Relaxed structures from a DFT study of C on Ga's site at the perfect screw dislocation in GaAs (F-43m)

They can include metastable forms and reference structures, such as a clean host or a free molecule. Learned potentials proposed many of the starting structures, and made any amorphous part.

The defect in the dipole's cell (As288CGa287, charge +1), relaxed in r2SCAN:
576
Lattice="21.2493 -19.6576 2.0034 20.655 19.6576 -2.0062 0 0 16.0337" pbc="T T T"
Ga 30.106 10.224 -0.971
Ga 13.837 6.892 -0.678
As 13.84 9.346 -0.746
As 27.777 9.449 -0.749
Ga 16.153 10.18 -0.596
Ga 23.127 10.249 -0.563
As 16.151 12.635 -0.559
Ga 25.431 13.551 -0.589
As 18.508 6.127 -0.506
As 25.483 6.122 -0.535
Ga 20.817 6.967 -0.487
As 20.81 9.42 -0.527
As 23.117 12.707 -0.503
Ga 18.461 13.475 -0.47
Ga 18.538 3.676 -0.364
As 18.435 15.928 -0.321
Ga 20.738 16.779 -0.291
Ga 40.723 0.397 0.03
As 20.657 19.228 -0.026
Ga 5.789 0.478 0.113
As 27.611 -0.279 0.205
Ga 29.95 0.579 0.317
Ga 14.128 -2.954 0.382
As 5.688 2.919 0.385
Ga 35.984 3.614 0.432
Ga 27.974 -2.769 0.538
As 33.669 2.745 0.608
Ga 8.003 3.693 0.62
As 11.859 -3.885 0.694
As 8.008 6.161 0.733
As 30.393 -6.929 0.836
Ga 11.814 -6.301 0.773
Ga 31.266 6.916 0.905
As 10.331 9.407 0.981
As 31.278 9.382 0.982
As 9.462 -6.977 1.121
Ga 10.326 6.943 1.06
Ga 32.705 -6.142 1.202
As 28.906 6.176 1.218
Ga 12.662 10.176 1.209
As 32.686 -3.655 1.296
As 12.728 2.786 1.329
Ga 28.947 3.731 1.297
Ga 26.617 10.27 1.295
As 15.015 6.094 1.373
Ga 24.308 6.977 1.45
As 17.321 9.381 1.426
As 24.302 9.434 1.424
As 26.618 12.732 1.366
Ga 14.978 13.452 1.431
Ga 7.042 -2.772 1.53
Ga 15.03 3.636 1.518
As 21.99 6.158 1.525
Ga 17.328 6.926 1.474
Ga 19.635 10.217 1.477
As 19.623 12.671 1.529
Ga 21.936 13.507 1.526
As 4.741 -3.646 1.588
Ga 35.022 -2.92 1.589
As 26.645 2.584 1.625
As 10.719 -0.569 1.661
As 19.71 2.853 1.677
Ga 22.004 3.708 1.663
As 21.899 15.96 1.685
As 34.856 -0.477 1.916
As 24.678 -0.263 1.946
Ga 12.953 0.371 1.917
C 26.613 0.463 1.851
As 17.524 -0.45 2.021
Ga 2.281 0.434 2.007
Ga 19.818 0.408 1.965
Ga 37.196 0.375 2.014
As 6.959 -0.337 2.097
As 20.005 -16.81 2.295
Ga 22.309 -15.957 2.309
As 22.255 -3.627 2.28
Ga 17.578 -2.902 2.272
Ga 24.582 -2.781 2.31
As 22.283 -13.502 2.445
As 19.949 -6.961 2.44
Ga 22.264 -6.106 2.441
As 15.276 -3.753 2.402
As 37.163 2.815 2.39
Ga 4.534 3.726 2.408
Ga 17.632 -12.736 2.492
Ga 24.595 -12.666 2.518
As 17.63 -10.274 2.542
As 24.592 -10.206 2.546
Ga 19.946 -9.427 2.491
Ga 15.281 -6.208 2.538
As 15.313 -13.578 2.591
As 26.909 -6.909 2.604
As 29.269 -3.621 2.608
Ga 10.616 -2.916 2.612
Ga 26.905 -9.368 2.68
As 9.176 3.011 2.722
Ga 32.491 3.656 2.743
Ga 12.958 -9.491 2.759
As 12.968 -7.038 2.773
Ga 29.236 -6.103 2.794
As 32.48 6.112 2.839
Ga 30.002 0.646 2.868
Ga 30.11 10.236 3.037
Ga 9.078 0.605 3.068
As 11.52 6.112 3.135
As 33.915 -7.028 3.198
Ga 8.291 -6.105 3.189
Ga 11.523 3.643 3.228
As 30.147 3.025 3.272
Ga 13.838 6.921 3.335
Ga 27.782 6.985 3.273
As 13.828 9.383 3.267
As 27.784 9.442 3.267
As 8.318 -3.634 3.363
Ga 31.565 -2.904 3.366
As 25.49 6.105 3.415
Ga 16.148 10.192 3.412
Ga 23.125 10.24 3.442
As 16.14 12.649 3.45
Ga 25.428 13.542 3.41
As 18.501 6.116 3.502
Ga 20.811 6.958 3.519
As 20.807 9.412 3.479
As 23.115 12.697 3.502
Ga 18.453 13.484 3.54
As 36.213 -3.751 3.572
As 27.726 -0.187 3.553
As 16.219 2.813 3.582
Ga 25.487 3.633 3.575
Ga 18.526 3.662 3.645
Ga 38.517 -2.905 3.7
Ga 3.544 -2.839 3.652
As 23.167 2.894 3.692
As 18.421 15.939 3.691
Ga 20.725 16.786 3.722
Ga 23.339 0.464 3.929
As 38.443 -0.454 3.95
As 3.385 -0.399 3.994
As 21.043 -0.414 3.956
Ga 16.279 0.374 3.963
Ga 40.741 0.399 4.004
As 20.63 19.235 3.998
As 13.95 -0.48 4.067
Ga 5.654 0.435 4.078
Ga 33.84 0.374 4.06
As 23.479 -16.775 4.289
Ga 18.824 -16 4.329
As 18.756 -3.717 4.285
Ga 21.055 -2.86 4.253
As 31.581 -0.564 4.325
Ga 18.772 -6.172 4.436
As 25.668 -3.645 4.392
Ga 14.083 -2.925 4.387
Ga 27.928 -2.75 4.372
As 5.709 2.904 4.396
As 18.8 -13.543 4.474
As 25.761 -13.477 4.528
Ga 21.114 -12.698 4.457
As 21.106 -10.239 4.497
Ga 23.42 -9.401 4.532
As 16.463 -7.015 4.526
As 23.412 -6.937 4.473
Ga 35.983 3.633 4.458
Ga 14.151 -12.755 4.641
Ga 16.463 -9.47 4.562
Ga 25.729 -6.116 4.567
As 33.672 2.789 4.649
Ga 28.074 -12.658 4.699
As 14.15 -10.305 4.712
As 28.075 -10.204 4.706
As 11.749 -3.665 4.678
Ga 7.997 3.831 4.681
Ga 11.761 -6.151 4.772
As 7.986 6.254 4.757
Ga 30.399 -9.424 4.937
As 30.409 -6.967 4.854
Ga 31.288 6.946 4.911
As 10.335 9.417 4.995
As 31.292 9.404 4.986
As 9.453 -6.956 5.135
Ga 10.331 6.957 5.07
Ga 32.761 -6.295 5.198
As 28.966 6.168 5.244
As 32.798 -3.877 5.283
Ga 12.661 10.187 5.253
Ga 26.606 10.276 5.294
As 12.72 2.738 5.367
Ga 28.964 3.71 5.367
As 15.01 6.076 5.377
Ga 24.313 6.946 5.438
As 17.32 9.378 5.43
As 24.303 9.412 5.417
As 26.603 12.729 5.374
Ga 7.062 -2.814 5.503
Ga 15.027 3.612 5.533
As 21.988 6.154 5.529
Ga 17.324 6.919 5.483
Ga 19.635 10.217 5.482
As 19.627 12.673 5.532
Ga 14.977 13.448 5.454
Ga 21.942 13.512 5.529
As 4.747 -3.662 5.587
Ga 35.069 -2.952 5.594
As 26.649 2.931 5.613
Ga 9.043 0.553 5.676
As 19.708 2.852 5.681
Ga 22.001 3.707 5.679
As 21.91 15.969 5.685
Ga 26.703 0.498 5.769
As 35.109 -0.501 5.926
Ga 19.829 0.405 5.917
As 17.536 -0.455 5.955
As 6.834 -0.393 6.027
As 24.431 -0.383 5.982
Ga 37.36 0.376 6.016
Ga 12.858 0.331 6.13
Ga 2.273 0.434 6.052
As 20.005 -16.811 6.297
Ga 22.309 -15.963 6.311
As 22.207 -3.682 6.3
Ga 17.573 -2.903 6.262
As 15.273 -3.756 6.379
Ga 24.502 -2.825 6.35
As 37.192 2.811 6.39
Ga 4.53 3.726 6.389
As 22.286 -13.506 6.45
Ga 17.63 -12.734 6.503
Ga 24.597 -12.666 6.526
Ga 19.938 -9.438 6.503
As 19.929 -6.981 6.453
Ga 15.284 -6.21 6.531
Ga 22.239 -6.14 6.457
As 15.314 -13.568 6.612
As 17.624 -10.277 6.555
As 24.588 -10.209 6.553
As 26.9 -6.928 6.609
As 29.205 -3.623 6.555
Ga 12.966 -9.478 6.733
Ga 26.906 -9.39 6.681
As 12.966 -7.024 6.719
As 9.171 2.869 6.655
Ga 29.212 -6.093 6.77
Ga 10.614 -3.016 6.825
Ga 32.436 3.652 6.789
As 31.634 -0.586 6.926
As 32.463 6.113 6.854
Ga 30.11 10.237 7.046
As 10.704 -0.59 7.084
As 11.505 6.108 7.141
Ga 8.27 -6.113 7.207
Ga 31.546 -3.012 7.163
Ga 11.479 3.643 7.205
As 33.907 -7.017 7.27
As 30.127 2.876 7.344
Ga 13.837 6.892 7.34
Ga 27.775 7.025 7.255
As 13.839 9.347 7.273
As 27.779 9.468 7.263
As 8.275 -3.656 7.402
Ga 16.153 10.18 7.422
Ga 23.132 10.241 7.44
Ga 25.433 13.55 7.423
As 18.512 6.124 7.509
As 25.471 6.179 7.456
Ga 20.822 6.966 7.527
As 20.812 9.419 7.486
As 16.148 12.636 7.46
As 23.12 12.702 7.507
Ga 18.459 13.476 7.548
As 36.208 -3.756 7.609
As 16.242 2.818 7.597
Ga 25.477 3.732 7.619
Ga 38.508 -2.907 7.724
Ga 3.56 -2.83 7.653
As 23.175 2.892 7.695
Ga 18.537 3.672 7.653
As 18.433 15.929 7.698
Ga 20.736 16.778 7.727
As 27.778 -0.383 7.903
Ga 33.798 0.334 7.864
Ga 23.225 0.446 7.94
As 14.203 -0.501 8.049
As 38.434 -0.46 8.019
As 3.482 -0.386 8.007
As 20.94 -0.419 7.984
Ga 16.448 0.382 7.957
Ga 40.721 0.397 8.044
As 20.652 19.228 7.992
Ga 5.788 0.48 8.13
As 23.472 -16.771 8.301
Ga 18.837 -15.992 8.339
As 18.725 -3.719 8.295
Ga 21.023 -2.868 8.264
Ga 29.976 0.56 8.321
Ga 18.754 -6.176 8.446
As 25.699 -3.657 8.399
Ga 14.13 -2.951 8.395
As 5.688 2.921 8.402
Ga 35.982 3.611 8.45
As 18.808 -13.539 8.481
As 25.763 -13.474 8.539
Ga 21.118 -12.699 8.463
As 21.107 -10.244 8.505
Ga 23.419 -9.406 8.543
As 16.443 -7.013 8.536
As 23.409 -6.95 8.483
Ga 28.008 -2.801 8.47
Ga 16.45 -9.47 8.573
Ga 25.72 -6.113 8.571
As 33.673 2.738 8.622
Ga 8.003 3.695 8.637
Ga 14.136 -12.743 8.655
Ga 28.069 -12.633 8.743
As 14.128 -10.281 8.721
As 28.074 -10.181 8.731
As 11.861 -3.88 8.708
Ga 11.817 -6.295 8.788
As 8.007 6.163 8.75
Ga 30.403 -9.401 8.946
As 30.394 -6.931 8.851
Ga 31.291 6.963 8.924
As 10.325 9.419 9.005
As 31.295 9.418 9
As 9.465 -6.967 9.136
Ga 10.324 6.952 9.081
Ga 32.704 -6.141 9.217
As 28.945 6.262 9.237
Ga 12.66 10.18 9.228
As 32.687 -3.655 9.311
As 12.73 2.786 9.347
Ga 28.955 3.845 9.313
Ga 26.619 10.281 9.311
As 15.018 6.093 9.39
As 17.324 9.379 9.443
As 24.3 9.452 9.438
As 26.62 12.74 9.382
Ga 7.043 -2.772 9.545
Ga 15.033 3.635 9.536
As 21.991 6.159 9.541
Ga 17.333 6.923 9.491
Ga 24.301 7.001 9.465
Ga 19.638 10.217 9.493
As 19.625 12.671 9.545
Ga 14.974 13.452 9.45
Ga 21.94 13.5 9.541
As 4.741 -3.647 9.603
Ga 35.023 -2.924 9.604
As 26.669 2.911 9.601
As 10.725 -0.566 9.678
As 19.709 2.853 9.694
Ga 22.006 3.707 9.679
As 21.9 15.956 9.701
As 34.877 -0.48 9.929
Ga 12.963 0.371 9.934
Ga 26.606 0.448 9.893
As 17.509 -0.452 10.036
As 24.346 -0.399 9.985
Ga 2.278 0.433 10.025
Ga 19.796 0.408 9.979
Ga 37.208 0.374 10.028
As 6.96 -0.336 10.112
As 20.005 -16.81 10.311
Ga 22.309 -15.957 10.326
As 22.195 -3.694 10.299
Ga 17.573 -2.903 10.289
Ga 24.491 -2.84 10.334
As 15.274 -3.75 10.418
As 37.167 2.815 10.406
Ga 4.533 3.728 10.425
As 22.283 -13.502 10.462
Ga 17.628 -12.744 10.509
Ga 24.594 -12.666 10.534
Ga 19.933 -9.447 10.508
As 19.921 -6.99 10.457
Ga 22.229 -6.148 10.459
As 15.311 -13.583 10.608
As 17.62 -10.286 10.559
As 24.591 -10.206 10.563
As 26.907 -6.904 10.619
Ga 15.284 -6.203 10.554
As 29.254 -3.612 10.623
Ga 10.62 -2.913 10.629
Ga 26.902 -9.362 10.695
As 9.176 3.012 10.738
Ga 12.971 -9.473 10.776
As 12.974 -7.024 10.79
Ga 29.232 -6.084 10.799
Ga 32.48 3.643 10.758
Ga 30.007 0.613 10.929
As 32.479 6.106 10.852
Ga 9.081 0.606 11.083
Ga 30.116 10.251 11.057
As 33.91 -7.026 11.219
Ga 8.294 -6.099 11.206
Ga 11.524 3.644 11.244
As 11.52 6.114 11.151
As 30.129 3.016 11.268
Ga 27.783 7.016 11.294
As 13.828 9.383 11.283
As 27.786 9.468 11.289
As 8.321 -3.629 11.379
Ga 31.552 -2.907 11.375
Ga 13.839 6.921 11.351
Ga 16.15 10.192 11.428
Ga 25.43 13.543 11.429
As 18.505 6.114 11.52
As 25.47 6.19 11.464
Ga 20.815 6.961 11.535
As 20.808 9.414 11.496
Ga 23.127 10.239 11.466
As 16.14 12.648 11.467
As 23.117 12.696 11.522
As 36.208 -3.75 11.593
As 16.222 2.812 11.602
Ga 25.479 3.742 11.575
Ga 18.453 13.483 11.557
Ga 38.513 -2.906 11.72
Ga 3.545 -2.841 11.668
As 23.182 2.893 11.698
Ga 18.529 3.659 11.664
As 18.42 15.938 11.708
Ga 20.726 16.783 11.739
As 27.894 -0.321 11.931
As 38.438 -0.454 11.975
As 3.385 -0.4 12.01
As 20.964 -0.424 12.007
Ga 16.288 0.375 11.99
Ga 23.231 0.446 11.958
Ga 40.737 0.398 12.026
As 20.63 19.233 12.016
As 13.957 -0.479 12.09
Ga 5.654 0.435 12.093
Ga 33.883 0.369 12.081
As 23.479 -16.775 12.306
Ga 18.826 -16.001 12.347
As 18.74 -3.726 12.307
Ga 21.036 -2.874 12.273
As 31.644 -0.563 12.33
As 25.689 -3.641 12.397
Ga 14.087 -2.924 12.407
As 5.709 2.904 12.412
As 18.8 -13.544 12.492
As 25.76 -13.475 12.545
Ga 21.113 -12.701 12.475
As 21.104 -10.243 12.515
As 16.455 -7.02 12.544
As 23.407 -6.945 12.488
Ga 18.763 -6.18 12.455
Ga 27.982 -2.755 12.461
Ga 35.986 3.635 12.473
Ga 16.46 -9.475 12.581
Ga 23.418 -9.404 12.55
Ga 25.719 -6.101 12.576
Ga 14.149 -12.76 12.658
Ga 28.074 -12.654 12.716
As 14.148 -10.309 12.729
As 28.073 -10.199 12.721
As 11.753 -3.66 12.697
As 33.68 2.785 12.658
Ga 7.997 3.831 12.697
Ga 11.765 -6.145 12.791
As 7.986 6.255 12.773
As 30.392 -6.933 12.883
Ga 31.286 6.941 12.921
Ga 30.39 -9.4 12.959
As 10.333 9.423 13.009
As 31.292 9.4 13.002
Ga 10.33 6.961 13.085
As 9.456 -6.944 13.154
Ga 32.753 -6.29 13.219
As 32.787 -3.874 13.299
As 28.963 6.166 13.255
Ga 12.661 10.188 13.269
Ga 26.606 10.28 13.321
As 12.721 2.736 13.384
Ga 28.958 3.707 13.359
As 15.011 6.076 13.394
As 17.321 9.377 13.446
As 26.603 12.732 13.397
Ga 7.063 -2.814 13.52
Ga 17.325 6.919 13.498
Ga 24.307 6.961 13.493
As 24.3 9.424 13.459
Ga 19.636 10.217 13.5
As 19.628 12.673 13.549
Ga 14.976 13.448 13.472
Ga 21.943 13.511 13.548
As 4.748 -3.661 13.605
Ga 35.06 -2.953 13.616
As 26.641 2.934 13.598
Ga 15.028 3.611 13.551
As 21.986 6.161 13.55
Ga 9.044 0.553 13.691
As 19.714 2.852 13.703
Ga 22.006 3.714 13.672
As 21.912 15.968 13.702
Ga 26.693 0.514 13.918
As 17.536 -0.455 14
As 35.107 -0.505 13.968
As 6.835 -0.393 14.043
As 24.427 -0.39 13.974
Ga 19.827 0.407 13.979
Ga 37.358 0.375 14.048
Ga 12.859 0.33 14.149
Ga 2.273 0.433 14.069
As 20.005 -16.812 14.315
Ga 22.309 -15.964 14.329
As 22.207 -3.684 14.314
Ga 17.574 -2.903 14.288
Ga 24.506 -2.834 14.342
As 15.274 -3.757 14.402
As 37.191 2.812 14.408
Ga 4.53 3.725 14.406
As 22.286 -13.507 14.468
Ga 17.632 -12.734 14.521
Ga 24.597 -12.665 14.544
Ga 19.937 -9.439 14.52
As 19.928 -6.982 14.47
Ga 22.238 -6.141 14.469
As 15.316 -13.567 14.629
As 17.624 -10.277 14.573
As 24.588 -10.208 14.571
As 26.895 -6.925 14.619
Ga 15.284 -6.211 14.551
As 29.186 -3.574 14.636
Ga 12.965 -9.48 14.75
Ga 26.906 -9.387 14.697
As 12.966 -7.026 14.738
As 9.171 2.868 14.67
Ga 29.194 -6.062 14.813
Ga 10.614 -3.016 14.844
Ga 32.443 3.641 14.793
As 31.59 -0.585 14.928
As 32.457 6.101 14.866
As 10.703 -0.591 15.101
Ga 8.271 -6.112 15.228
Ga 31.548 -3.009 15.185
Ga 11.479 3.642 15.219
As 11.505 6.106 15.153
As 33.906 -7.016 15.287
As 30.123 2.859 15.331
Ga 27.771 7.002 15.273
As 8.275 -3.654 15.421
As 36.205 -3.756 15.628
As 16.243 2.818 15.615
Ga 25.487 3.643 15.635
Ga 38.507 -2.908 15.742
Ga 3.561 -2.831 15.67
As 23.166 2.901 15.704
Ga 33.766 0.339 15.889
As 38.435 -0.462 16.045
As 3.484 -0.387 16.023
As 21.016 -0.407 16.036
Ga 16.44 0.383 15.987
Ga 23.323 0.472 15.956
As 14.198 -0.503 16.074
As 23.472 -16.773 16.318
As 18.742 -3.711 16.316
Ga 21.044 -2.856 16.284
Ga 18.837 -15.991 16.357
As 25.698 -3.673 16.403
As 18.809 -13.538 16.499
Ga 21.119 -12.698 16.481
As 21.108 -10.242 16.522
As 23.409 -6.948 16.497
Ga 18.762 -6.168 16.465
As 25.763 -13.475 16.556
Ga 16.451 -9.468 16.592
Ga 23.419 -9.406 16.561
As 16.449 -7.01 16.555
Ga 25.721 -6.128 16.587
Ga 14.133 -12.746 16.672
As 14.127 -10.284 16.738
As 28.074 -10.182 16.747
Ga 28.07 -12.634 16.759
Ga 30.403 -9.402 16.963
